Relaxed structures from a DFT study of gaseous TaCl5(PMe3); name: pentachloro(trimethylphosphine)tantalum

They can include metastable forms and fragments. An ion may have rearranged or come apart. Learned potentials proposed many of the starting structures.

The neutral form of TaCl5(PMe3) (3 C, 5 Cl, 9 H, 1 P and 1 Ta atoms, singlet), relaxed in ωB97X-D3(BJ):
19
pbc="F F F"
Ta 1.238 -1.899 0.384
Cl 2.284 -3.903 0.757
Cl 3.079 -0.486 0.505
Cl 0.785 -1.387 2.612
Cl -0.922 -2.776 0.16
Cl 1.45 -1.872 -1.936
C 0.78 1.843 -0.091
P -0.176 0.305 -0.059
C -1.469 0.602 1.175
C -1.069 0.296 -1.635
H 0.121 2.704 -0.278
H 1.294 1.969 0.872
H 1.542 1.779 -0.88
H -1.006 0.8 2.15
H -2.096 -0.296 1.263
H -2.088 1.461 0.876
H -0.35 0.298 -2.465
H -1.675 -0.619 -1.702
H -1.721 1.179 -1.707

The cation of TaCl5(PMe3) (3 C, 5 Cl, 9 H, 1 P and 1 Ta atoms, charge +1, doublet), relaxed in ωB97X-D3(BJ):
19
pbc="F F F"
Ta 1.484 -2.011 0.468
Cl 2.369 -4.007 0.826
Cl 3.295 -0.624 0.619
Cl 0.844 -1.217 2.535
Cl -0.775 -2.578 0.158
Cl 1.557 -1.677 -1.812
C 0.826 1.734 -0.073
P -0.383 0.411 -0.11
C -1.616 0.64 1.165
C -1.167 0.311 -1.714
H 0.291 2.681 -0.267
H 1.307 1.775 0.914
H 1.585 1.57 -0.85
H -1.133 0.805 2.136
H -2.267 -0.243 1.219
H -2.215 1.524 0.89
H -0.41 0.279 -2.507
H -1.8 -0.585 -1.766
H -1.793 1.212 -1.832

The anion of TaCl5(PMe3) (3 C, 5 Cl, 9 H, 1 P and 1 Ta atoms, charge -1, doublet), relaxed in ωB97X-D3(BJ):
19
pbc="F F F"
Ta 0.837 -2.073 0.319
Cl 1.47 -4.352 0.593
Cl 0.301 -1.84 2.676
Cl -1.469 -2.488 -0.166
Cl 1.364 -2.116 -2.051
Cl 2.891 -0.968 0.718
C 1.069 1.704 0.107
P -0.104 0.32 -0.043
C -1.431 0.791 1.107
C -0.842 0.6 -1.68
H 0.567 2.668 -0.07
H 1.512 1.687 1.112
H 1.88 1.561 -0.62
H -1.035 0.749 2.131
H -2.239 0.051 1.028
H -1.815 1.799 0.883
H -0.069 0.434 -2.444
H -1.634 -0.145 -1.838
H -1.254 1.618 -1.764

The neutral form of TaCl4(PMe3) (3 C, 4 Cl, 9 H, 1 P and 1 Ta atoms, doublet), relaxed in ωB97X-D3(BJ):
18
pbc="F F F"
Ta -1.125 1.832 0.954
Cl -2.822 1.018 -0.404
Cl 0.702 3.044 0.23
Cl -0.58 0.808 2.953
Cl -2.428 3.602 1.755
C -0.685 -1.789 0.209
P 0.104 -0.188 -0.111
C 1.804 -0.401 0.485
C 0.265 -0.096 -1.914
H -1.705 -1.777 -0.199
H -0.744 -1.944 1.296
H -0.114 -2.611 -0.249
H 2.28 -1.273 0.012
H 2.383 0.505 0.256
H 1.788 -0.537 1.576
H 0.812 0.822 -2.174
H 0.802 -0.969 -2.313
H -0.737 -0.043 -2.363

The cation of TaCl4(PMe3) (3 C, 4 Cl, 9 H, 1 P and 1 Ta atoms, charge +1, singlet), relaxed in ωB97X-D3(BJ):
18
pbc="F F F"
Ta -1.146 1.833 0.968
Cl -2.806 1.104 -0.354
Cl 0.53 2.983 0.016
Cl -0.724 0.699 2.858
Cl -2.231 3.586 1.898
C -0.686 -1.791 0.211
P 0.133 -0.214 -0.113
C 1.82 -0.38 0.512
C 0.271 -0.076 -1.91
H -1.701 -1.78 -0.209
H -0.749 -1.965 1.295
H -0.115 -2.61 -0.251
H 2.313 -1.239 0.033
H 2.393 0.531 0.292
H 1.802 -0.538 1.6
H 0.823 0.837 -2.174
H 0.806 -0.949 -2.312
H -0.731 -0.031 -2.36

The anion of TaCl4(PMe3) (3 C, 4 Cl, 9 H, 1 P and 1 Ta atoms, charge -1, triplet), relaxed in ωB97X-D3(BJ):
18
pbc="F F F"
Ta -1.11 1.792 0.93
Cl -2.943 1.07 -0.441
Cl 0.647 3.097 -0.057
Cl -0.699 0.669 3.011
Cl -2.293 3.692 1.918
C -0.665 -1.786 0.201
P 0.093 -0.151 -0.079
C 1.806 -0.405 0.496
C 0.285 -0.11 -1.892
H -1.684 -1.767 -0.211
H -0.735 -1.951 1.287
H -0.087 -2.6 -0.265
H 2.284 -1.274 0.016
H 2.38 0.508 0.276
H 1.784 -0.543 1.586
H 0.83 0.808 -2.159
H 0.825 -0.991 -2.276
H -0.717 -0.059 -2.342
